Relaxed structures: amorphous Hf65Al20Si15 oxynitride with 50% N

A learned potential made each cell by melting and quenching, and DFT then relaxed it at 0 K.

A cell of the glass, with its volume free (Al8Hf26N30O31Si6), relaxed in r2SCAN+rVV10:
101
Lattice="10.7399 0 0 0 10.7399 0 0 0 10.7399" pbc="T T T"
N 1.078 6.337 0.083
N 3.588 7.707 0.153
Hf 6.419 2.487 0.34
O 0.241 0.981 0.369
N 10.151 8.492 0.396
Si 8.574 9.106 0.365
O 1.673 9.552 0.434
O 5.145 9.966 0.609
N 8.344 2.408 0.849
O 3.918 5.034 0.812
Hf 10.011 6.485 1.026
N 7.316 8.227 1.176
N 8.752 10.6 1.206
O 9.855 4.374 1.289
Hf 3.353 9.412 1.542
Hf 2.434 6.33 1.727
Hf 0.196 10.122 1.722
O 1.717 3.032 1.801
O 6.309 1.217 2.136
O 5.61 3.613 2.1
Si 4.845 5.049 2.188
Hf 6.561 9.92 2.398
O 2.065 0.052 2.452
N 5.762 6.413 2.45
Si 7.192 7.226 2.557
Hf 8.595 1.494 2.764
N 0.617 6.041 2.768
O 8.598 6.36 2.808
Hf 0.249 3.986 2.912
N 2.684 7.956 2.953
O 4.747 9.532 3.08
N 3.666 5.36 3.338
Al 5.774 2.361 3.382
O 10.428 9.042 3.415
N 10.462 1.476 3.627
Hf 2.364 1.627 3.665
O 7.835 10.715 3.844
Hf 4.676 7.592 3.91
N 6.955 8.272 3.87
O 7.4 2.667 4.038
Hf 0.989 7.637 4.203
N 4.324 1.825 4.28
N 1.595 3.402 4.409
Si 8.95 5.946 4.425
N 9.614 4.377 4.608
Al 2.88 4.606 4.742
O 7.429 5.463 4.941
Hf 8.64 9.189 4.933
O 1.696 5.929 5.22
Si 0.202 1.109 5.312
N 9.575 7.256 5.29
N 1.909 0.563 5.419
Al 7.906 3.623 5.421
N 4.944 6.558 5.728
O 4.768 9.362 5.7
Hf 4.456 0.632 5.928
N 2.025 8.316 5.917
O 10.178 10.44 5.855
Hf 0.445 4.184 6.016
O 6.078 3.957 6.141
Si 6.277 5.588 6.181
N 0.006 2.263 6.571
O 2.898 4.429 6.564
O 6.34 0.989 6.706
Hf 2.92 6.708 6.753
N 7.802 9.026 6.804
Hf 1.256 9.808 6.901
Hf 5.817 8.214 6.97
O 8.172 3.005 7.092
N 10.47 5.529 7.392
Hf 9.245 7.174 7.424
N 7.187 6.291 7.475
N 3.938 1.7 7.66
Al 9.599 2.363 7.982
Hf 6.198 2.835 7.993
Al 3.277 3.386 7.957
O 10.723 8.5 8.142
O 4.433 7.148 8.174
Hf 7.297 10.566 8.193
O 4.756 4.245 8.524
N 5.469 9.503 8.547
O 2.078 6.569 8.563
O 2.394 9.843 8.557
O 8.979 0.877 8.841
Hf 4.176 0.354 9.207
Hf 0.443 5.066 9.22
Al 7.288 5.607 9.258
N 2.241 3.955 9.355
N 6.098 1.283 9.474
N 10.292 3.113 9.549
N 7.16 3.807 9.649
Hf 3.828 5.791 9.642
O 7.819 9.163 9.662
Hf 1.296 8.221 9.776
N 9.049 5.831 9.95
O 5.912 6.302 10.108
Hf 5.602 8.291 10.272
Al 9.335 1.234 10.573
Al 8.893 3.919 10.553
O 3.205 1.288 10.658
Hf 1.602 2.438 10.675

A cell of the glass, with its volume free (Al8Hf25N30O29Si6), relaxed in r2SCAN+rVV10:
98
Lattice="10.7155 0 0 0 10.7155 0 0 0 10.7155" pbc="T T T"
Si 9.107 3.558 0.024
N 7.689 10.176 0.194
Al 3.482 3.034 0.26
O 3.132 4.772 0.603
N 5.268 2.9 0.651
O 6.975 6.297 0.684
Hf 8.053 8.231 0.664
Hf 2.772 10.455 0.709
N 4.74 10.043 0.777
Hf 0.614 7.88 1.127
Al 8.372 0.879 1.211
O 2.686 1.772 1.295
O 9.121 3.921 1.669
O 4.099 6.933 1.926
Si 3.082 5.635 1.987
N 9.632 8.569 2.022
N 9.881 1.041 2.214
O 6.906 1.182 2.2
Si 5.864 2.538 2.183
N 1.684 9.316 2.19
N 1.587 6.464 2.262
N 6.787 8.253 2.441
Hf 6.124 6.295 2.542
Hf 5.847 10.091 2.471
Al 10.274 2.774 2.625
O 1.1 3.579 2.552
N 6.753 3.803 2.99
Si 8.359 4.448 3.162
N 8.046 6.06 3.248
Hf 0.183 10.381 3.327
N 4.763 2.038 3.391
Hf 2.741 2.607 3.358
N 3.364 4.731 3.442
Hf 2.818 8.142 3.46
Hf 8.657 7.922 3.778
O 4.462 9.371 3.797
Hf 0.953 5.242 3.913
O 1.784 0.97 3.971
N 9.656 3.809 4.111
O 5.08 6.72 4.277
O 7.259 9.777 4.367
O 10.344 6.705 4.47
O 1.763 9.345 4.821
Hf 6.016 2.978 4.866
N 9.855 9.285 4.903
N 2.175 6.821 5.057
N 10.237 1.116 5.242
Hf 5.753 8.504 5.17
N 1.735 3.688 5.332
Hf 3.69 5.654 5.491
Hf 8.552 0.088 5.635
O 6.848 1.399 5.705
O 7.515 7.468 5.712
Hf 0.512 7.983 5.821
Hf 10.537 3.053 5.944
N 6.828 4.578 5.932
Hf 1.361 0.337 6.011
O 4.618 2.759 6.285
Si 6.664 6.18 6.434
N 5.133 6.953 6.697
O 5.743 9.705 6.696
N 3.255 0.589 6.973
Hf 5.3 0.83 7.078
Hf 2.79 3.022 7.146
O 9.916 4.543 7.241
O 10.017 7.308 7.286
N 0.963 2.024 7.419
O 3.093 5.044 7.374
N 1.19 9.494 7.534
O 8.487 10.009 7.497
O 8.662 2.08 7.562
Hf 7.965 3.997 7.659
N 7.528 6.125 7.92
Hf 8.171 8.095 8.094
Si 2.707 10.146 8.203
Al 4.846 7.671 8.394
O 3.8 9.013 8.558
Hf 10.202 5.923 8.782
O 6.282 3.758 8.857
Hf 8.406 0.716 9.031
N 6.114 0.798 8.978
Al 0.236 9.297 9.156
N 2.789 3.234 9.268
Al 2.909 5.162 9.259
N 6.452 8.21 9.34
Hf 1.087 1.896 9.411
O 1.301 5.927 9.436
O 4.457 6.166 9.368
O 10.292 0.235 9.517
N 2.447 0.392 9.573
Hf 6.453 5.691 9.649
N 8.657 4.801 9.713
N 9.562 7.931 9.733
Al 6.272 2.382 9.983
Al 5.944 9.94 10.072
O 1.456 8.888 10.37
O 10.64 3.1 10.511
N 8.093 2.186 10.553

A cell of the glass, with its volume free (Al8Hf26N30O31Si6), relaxed in r2SCAN+rVV10:
101
Lattice="10.7767 0 0 0 10.7767 0 0 0 10.7767" pbc="T T T"
Hf 8.05 4.366 0.154
Al 9.603 6.835 0.197
N 4.411 10.407 0.237
Al 2.631 0.109 0.406
O 5.384 7.935 0.365
Hf 8.572 10.183 0.494
O 6.536 5.829 0.691
Hf 5.873 1.317 0.834
O 2.821 1.822 0.825
O 2.858 7.233 0.841
N 8.454 8.148 0.892
Hf 4.555 6.017 1.254
N 9.251 5.46 1.44
O 6.799 10.395 1.403
N 7.094 2.946 1.486
O 3.709 4.168 1.5
O 1.678 9.898 1.554
Al 5.402 9.291 1.679
N 9.727 0.428 1.844
Hf 9.911 2.525 2.035
Hf 7.804 6.583 2.416
Hf 2.453 8.189 2.541
O 4.932 1.331 2.686
Hf 2.766 2.378 2.741
O 6.432 8.202 2.835
N 0.826 2.717 3.067
Si 7.023 3.512 3.107
N 4.09 9.452 3.086
N 3.899 6.656 3.218
N 6.343 5.112 3.329
Hf 0.161 10.382 3.257
O 0.645 8.266 3.358
O 8.673 3.362 3.487
O 3.816 3.478 4.038
Al 4.501 5.097 4.016
N 2.039 0.586 4.07
Si 5.78 1.128 4.112
O 6.899 10.758 4.106
N 8.441 6.922 4.335
Al 4.603 8.05 4.322
N 6.502 2.589 4.489
Hf 7.517 8.928 4.53
Si 3.376 10.353 4.455
N 9.6 9.417 4.665
O 9.961 1.064 4.807
Hf 10.306 7.511 5.066
N 4.547 0.7 5.258
Hf 0.923 2.089 5.346
Hf 8.486 2.58 5.442
Hf 6.846 5.885 5.418
N 3.18 8.915 5.368
O 1.333 6.575 5.464
N 5.985 7.892 5.486
O 10.313 3.538 5.668
N 4.817 5.136 5.842
Hf 4.071 3.009 6.067
N 2.176 3.481 6.132
O 7.793 4.28 6.242
Hf 9.772 10.476 6.447
Hf 0.793 4.915 6.688
O 9.905 6.202 6.66
Hf 2.146 7.946 6.807
O 7.889 9.335 6.762
Si 4.591 0.435 7.008
N 8.42 1.229 7.119
N 0.32 8.857 7.057
O 7.162 6.554 7.313
Al 6.341 8.163 7.317
N 0.389 1.136 7.387
N 3.21 1.199 7.457
O 5.853 1.503 7.483
N 5.277 9.855 7.699
Hf 4.253 5.619 7.771
N 2.265 6.003 7.859
Hf 8.618 5.273 7.958
O 4.576 3.674 8.089
Hf 7.188 10.661 8.221
Si 1.794 1.379 8.342
O 4.987 7.346 8.284
N 10.386 4.089 8.38
Al 6.029 2.818 8.665
Hf 9.303 2.168 8.766
N 2.514 8.534 8.936
N 7.68 3.526 8.95
Hf 0.538 9.352 9.047
O 6.902 8.796 9.237
N 1.798 2.814 9.263
O 9.495 10.325 9.345
Hf 4.497 9.018 9.482
O 1.662 0.23 9.635
N 8.402 6.22 9.715
Si 0.457 3.724 9.823
Hf 2.036 6.64 9.852
O 7.415 0.884 10.016
O 3.924 5.484 10.009
O 5.117 2.48 10.146
O 0.228 7.622 10.171
Hf 3.376 3.471 10.353
Al 7.115 7.431 10.426
O 1.256 4.907 10.617
N 9.976 2.921 10.733

A cell of the glass, with its volume free (Al8Hf25N30O29Si6), relaxed in r2SCAN+rVV10:
98
Lattice="10.5282 0 0 0 10.5282 0 0 0 10.5282" pbc="T T T"
Al 8.387 0.628 0.093
N 8.2 7.154 0.073
O 1.703 0.804 0.221
N 3.796 5.815 0.239
O 0.254 3.212 0.316
Si 5.245 1.363 0.428
O 2.957 3.026 0.391
N 4.278 10.448 0.511
O 5.599 8.303 0.567
O 9.151 9.736 0.951
O 6.091 4.778 1.218
Hf 2.327 7.057 1.211
O 8.46 1.745 1.454
Al 9.025 8.022 1.474
Hf 4.124 4.138 1.645
Si 4.585 9.167 1.58
N 8.776 4.722 1.691
O 0.187 7.432 1.657
Hf 1.376 2.199 1.774
N 5.474 2.278 1.809
N 1.824 5.071 1.76
Hf 7.294 3.416 2.289
O 3.549 8.164 2.342
Hf 10.427 5.524 2.534
O 5.406 9.926 2.762
N 0.45 0.632 2.931
Al 9.164 0.903 2.884
N 2.937 2.526 3.006
O 8.263 7.725 2.994
O 0.337 3.569 3.291
O 5.876 7.044 3.288
Hf 4.371 1.193 3.588
N 4.236 4.785 3.609
O 8.056 10.358 3.797
O 8.427 2.289 3.867
Al 7.553 6.193 3.912
Hf 6.724 8.805 3.915
Hf 2.264 4.17 4.141
O 6.974 4.468 4.095
O 2.106 6.31 4.213
N 9.428 5.81 4.351
Hf 4.246 6.629 4.397
Si 1.132 10.442 4.401
N 2.908 10.489 4.449
N 0.472 8.863 4.839
Hf 9.526 3.741 4.896
N 5.617 2.044 5.02
Al 5.205 3.955 5.035
Hf 7.425 1.037 5.388
Al 1.584 7.501 5.431
N 7.251 7.356 5.503
N 5.664 9.67 5.464
Hf 9.415 7.679 5.605
O 3.452 3.333 5.725
N 0.732 0.894 5.813
N 0.855 3.984 5.796
N 5.011 5.575 6.018
N 3.234 7.79 6.21
Hf 3.779 9.765 6.203
O 8.585 9.614 6.431
N 8.899 2.047 6.516
Hf 1.892 2.367 6.615
O 8.752 4.695 6.686
N 0.378 6.877 6.747
Hf 6.62 8.826 7.137
Hf 6.764 5.735 7.194
Hf 10.05 0.202 7.281
O 6.731 0.67 7.333
O 3.374 1.092 7.302
N 6.526 3.546 7.326
Al 3.987 6.444 7.357
Hf 5.309 1.954 7.471
Si 8.194 3.249 7.485
Hf 0.217 4.895 7.533
O 8.273 7.24 7.752
N 2.522 5.711 8.234
N 5.535 7.041 8.275
N 4.728 9.659 8.272
O 1.353 10.09 8.304
N 1.208 3.023 8.444
Hf 1.353 7.408 8.561
N 9.131 3.543 8.869
O 9.998 8.635 9.004
O 7.428 9.218 9.075
Hf 3.139 0.123 9.224
Si 8.515 7.976 9.188
O 7.106 5.19 9.258
N 9.752 0.91 9.38
Si 10.383 2.515 9.406
O 4.724 1.872 9.457
N 0.268 5.847 9.54
Al 5.79 9.571 9.785
Hf 2.042 4.551 9.986
Hf 8.892 5.15 10.248
N 2.098 8.503 10.233
Hf 5.781 6.317 10.328
O 6.642 0.557 10.449
Hf 0.5 9.82 10.434

A cell of the glass, with its volume free (Al7Hf25N29O29Si6), relaxed in r2SCAN+rVV10:
96
Lattice="10.4692 0 0 0 10.4692 0 0 0 10.4692" pbc="T T T"
Hf 9.753 1.475 0.073
O 6.611 9.011 0.14
N 4.321 4.745 0.396
Al 2.201 4.313 0.49
O 4.18 8.155 0.549
Hf 10.425 6.395 0.647
Hf 4.806 2.738 0.761
O 7.207 5.164 1.083
Al 2.443 1.1 1.183
Hf 6.819 7.265 1.219
N 8.783 10.416 1.234
Hf 2.362 8.076 1.365
N 0.655 1.374 1.51
N 2.265 5.972 1.583
O 8.797 2.631 1.69
Hf 7.103 0.967 1.814
Al 4.132 5.741 1.874
N 0.211 7.999 1.87
O 1.494 3.815 2.191
N 2.234 9.973 2.196
N 6.148 2.867 2.335
O 9.499 5.491 2.295
N 3.755 1.761 2.401
O 5.428 6.662 2.564
Hf 0.146 9.942 2.558
O 5.741 10.151 2.594
Hf 7.773 4.11 2.753
N 7.844 7.925 3.038
Hf 0.111 2.631 3.054
Si 2.045 5.103 3.105
O 3.092 7.85 3.364
N 3.7 4.875 3.524
Hf 3.864 10.197 3.486
Hf 9.64 7.085 3.599
O 7.713 0.913 3.719
Hf 4.714 3.06 3.848
O 10.447 0.869 4.243
N 1.036 5.831 4.245
Hf 6.985 9.414 4.154
N 9.092 3.476 4.319
O 6.38 4.471 4.35
O 0.4 8.598 4.35
Hf 4.79 6.666 4.602
Al 1.824 7.543 4.599
O 1.411 3.048 4.707
N 5.154 8.735 4.744
O 4.697 1.293 5.074
O 2.769 10.214 5.277
Hf 8.622 1.555 5.439
Hf 0.033 4.467 5.613
O 9.341 6.412 5.605
Hf 1.3 1.206 5.899
N 3.067 7.164 5.935
N 7.914 10.1 5.873
N 4.537 3.582 6.152
N 5.887 6.359 6.343
Hf 6.421 4.431 6.382
Hf 4.037 9.005 6.444
Si 4.433 1.92 6.601
O 10.182 2.395 6.572
O 7.386 2.584 6.65
Al 2.999 3.94 7.153
Si 9.357 6.841 7.23
O 0.87 10.306 7.192
N 1.336 4.665 7.273
N 2.821 2.038 7.365
Si 7.52 9.572 7.404
O 0.409 7.484 7.528
O 5.3 1.214 7.748
N 5.815 9.091 7.711
Hf 2.241 6.623 7.779
Al 6.39 7.321 7.807
N 8.187 7.974 7.774
N 9.117 5.229 7.873
N 3.294 8.406 8.301
O 3.664 5.179 8.353
Al 10.463 3.863 8.523
Hf 7.023 1.983 8.597
N 8.031 0.187 8.653
N 6.118 3.959 8.763
Hf 1.401 9.313 8.777
O 0.698 2.144 9.03
Si 2.329 1.73 9.061
O 8.736 3.083 9.424
Si 5.011 5.149 9.356
N 6.063 6.486 9.421
Hf 7.804 5.128 9.572
Hf 4.684 9.382 9.551
N 2.797 0.181 9.742
O 1.422 7.505 9.94
O 10.429 10.012 9.895
Hf 8.578 9.121 10.019
O 0.669 4.678 10.058
O 6.068 1.386 10.425
N 2.834 2.653 10.383
N 8.644 7.024 10.413
